Relaxed structures: Ag3Sn with Au on 4 of 18 Ag sites and In on 2 of 6 Sn sites

The cell and atoms relaxed within their starting symmetry. The learned potential PET-MAD chose the sites of any additives.

The crystal (Ag14Au4In2Sn4), relaxed in r2SCAN:
{"group": "P-1", "cell": {"a": 7.119, "b": 7.612, "c": 9.26, "alpha": 80.18, "beta": 85.99, "gamma": 64.99}, "sites": [["Ag", "2i", 0.0198, 0.8656, 0.6352], ["Ag", "2i", 0.1138, 0.1935, 0.0563], ["Ag", "2i", 0.1442, 0.8043, 0.1974], ["Ag", "2i", 0.1881, 0.5337, 0.4693], ["Ag", "2i", 0.3084, 0.4722, 0.0322], ["Ag", "2i", 0.3517, 0.1985, 0.3023], ["Ag", "2i", 0.4819, 0.1342, 0.8651], ["Au", "2i", 0.2253, 0.1373, 0.6085], ["Au", "2i", 0.4488, 0.5249, 0.7202], ["In", "2i", 0.3965, 0.8023, 0.4481], ["Sn", "2i", 0.0674, 0.467, 0.7776], ["Sn", "2i", 0.2763, 0.8628, 0.8815]]}
